Relaxed structures: I-4 ZnIn2Se4(100) on F-43m BeTe(110)

1 cell of ZnIn2Se4(100) on 3 of BeTe(110), with [010] along [001]; the film is strained by +3.7% and −1.0% in the plane and −1.2% along its normal. The learned potential PET-MAD placed the film on the substrate, for up to three pairs of terminations. DFT then relaxed up to 6 Å on each side of the interface, with the rest of the substrate held and the rest of the film rigid, and the same atoms of each slab alone.

The interface (30 Be, 16 In, 32 Se, 30 Te and 8 Zn atoms), relaxed in r2SCAN+rVV10:
116
Lattice="0 5.6448 0 -11.9745 0 0 0 0 56" pbc="T T F"
Te -11.969 1.301 6.753
Te -7.978 1.301 6.753
Te -3.986 1.301 6.753
Be -9.974 2.413 7.394
Be -5.982 2.413 7.394
Be -1.991 2.413 7.394
Be -11.972 0.013 8.834
Be -7.981 0.013 8.834
Be -3.989 0.013 8.834
Te -9.976 4.237 8.917
Te -5.985 4.237 8.917
Te -1.993 4.237 8.917
Te -11.973 1.399 10.881
Te -7.981 1.399 10.881
Te -3.99 1.399 10.881
Be -9.977 2.812 10.908
Be -5.985 2.812 10.908
Be -1.994 2.812 10.908
Be -7.983 0 12.878
Be -3.992 0 12.878
Be 0 0 12.878
Te -9.979 4.234 12.878
Te -5.987 4.234 12.878
Te -1.996 4.234 12.878
Te -7.983 1.411 14.874
Te -3.992 1.411 14.874
Te 0 1.411 14.874
Be -9.979 2.822 14.874
Be -5.987 2.822 14.874
Be -1.996 2.822 14.874
Be -7.983 0 16.869
Be -3.992 0 16.869
Be 0 0 16.869
Te -9.979 4.234 16.869
Te -5.987 4.234 16.869
Te -1.996 4.234 16.869
Te -7.983 1.411 18.865
Te -3.992 1.411 18.865
Te 0 1.411 18.865
Be -9.979 2.822 18.865
Be -5.987 2.822 18.865
Be -1.996 2.822 18.865
Be -7.993 5.627 20.828
Be -3.99 5.642 20.842
Be -0.007 5.643 20.849
Te -9.99 4.224 20.89
Te -5.992 4.235 20.854
Te -1.994 4.227 20.88
Te -7.996 1.398 22.797
Te -0.007 1.388 22.846
Te -3.999 1.459 22.82
Be -9.992 2.78 22.893
Be -6.018 2.844 22.868
Be -1.981 2.839 22.919
Be -3.992 5.324 24.356
Be -7.899 5.596 24.74
Be -0.079 5.576 24.812
Te -9.979 4.229 24.937
Te -5.964 4.172 24.912
Te -2.051 4.172 24.995
Se -7.657 1.417 26.383
Se -0.32 1.296 26.498
In -10.097 2.354 27.269
Zn -1.136 5.449 28.136
In -7.56 5.526 28.352
Se -3.064 1.077 29.005
Se -5.987 3.714 29.186
Se -11.744 3.898 29.219
Se -9.311 1.183 29.668
In -1.48 2.525 30.579
Zn -7.551 2.513 30.74
In -4.468 5.321 30.683
Se -9.09 4.026 31.903
Se -0.006 0.899 32.016
Se -5.943 1.271 32.14
Se -3.068 3.811 32.256
In -10.494 2.481 33.483
In -7.501 5.308 33.466
Zn -1.508 5.292 33.469
Se -3.056 1.121 34.695
Se -5.956 3.714 34.817
Se -11.931 4.094 34.959
Se -9.055 0.989 35.075
Zn -7.496 2.469 36.288
In -1.514 2.485 36.285
In -4.507 5.304 36.302
Se -9.043 3.944 37.514
Se -11.943 0.891 37.636
Se -5.943 1.271 37.778
Se -3.068 3.811 37.894
In -10.494 2.481 39.121
In -7.501 5.308 39.105
Zn -1.508 5.292 39.107
Se -3.056 1.121 40.334
Se -5.956 3.714 40.455
Se -11.931 4.094 40.597
Se -9.055 0.989 40.713
Zn -7.496 2.469 41.926
In -1.514 2.485 41.924
In -4.507 5.304 41.94
Se -9.043 3.944 43.153
Se -11.943 0.891 43.274
Se -5.943 1.271 43.416
Se -3.068 3.811 43.532
In -7.504 5.294 44.741
Zn -1.488 5.31 44.733
In -10.48 2.466 44.764
Se -3.155 0.973 45.971
Se -5.87 3.787 46.058
Se -11.932 4.071 46.27
Se -9.032 1.011 46.385
In -2.017 2.845 47.23
Zn -7.072 2.148 47.311
In -4.637 5.324 47.868
Se -6.163 1.159 49.192
Se -2.948 3.95 49.246

The strained slab of I-4 ZnIn2Se4(100) alone (16 In, 32 Se and 8 Zn atoms), relaxed in r2SCAN+rVV10:
56
Lattice="0 5.6448 0 -11.9745 0 0 0 0 38.4" pbc="T T F"
Se -0.178 1 7.709
Se -8.919 3.837 7.661
In -10.623 2.484 9.016
Zn -1.058 0.008 9.604
In -8.021 4.973 9.672
Se -3.044 1.127 10.515
Se -5.946 3.759 10.633
Se -9.149 1.192 10.936
Se -11.835 4.011 10.857
In -1.526 2.512 12.142
Zn -7.463 2.491 12.153
In -4.497 5.341 12.155
Se -9.039 3.976 13.373
Se -11.953 0.906 13.501
Se -5.947 1.293 13.635
Se -3.072 3.833 13.751
In -10.498 2.502 14.978
In -7.505 5.329 14.962
Zn -1.512 5.313 14.964
Se -3.06 1.143 16.191
Se -5.96 3.735 16.312
Se -11.935 4.115 16.454
Se -9.059 1.01 16.57
Zn -7.5 2.49 17.784
In -1.518 2.506 17.781
In -4.511 5.325 17.797
Se -9.047 3.965 19.01
Se -11.947 0.913 19.131
Se -5.947 1.293 19.273
Se -3.072 3.833 19.389
In -10.498 2.502 20.616
In -7.505 5.329 20.6
Zn -1.512 5.313 20.603
Se -3.06 1.143 21.829
Se -5.96 3.735 21.95
Se -11.935 4.115 22.093
Se -9.059 1.01 22.208
Zn -7.5 2.49 23.422
In -1.518 2.506 23.419
In -4.511 5.325 23.435
Se -9.047 3.965 24.648
Se -11.947 0.913 24.769
Se -5.947 1.293 24.912
Se -3.072 3.833 25.027
In -7.508 5.315 26.237
Zn -1.492 5.331 26.228
In -10.484 2.487 26.26
Se -3.159 0.994 27.466
Se -5.874 3.808 27.553
Se -11.936 4.092 27.765
Se -9.036 1.032 27.88
In -2.021 2.866 28.725
Zn -7.076 2.169 28.806
In -4.641 5.345 29.363
Se -6.167 1.18 30.688
Se -2.952 3.972 30.741
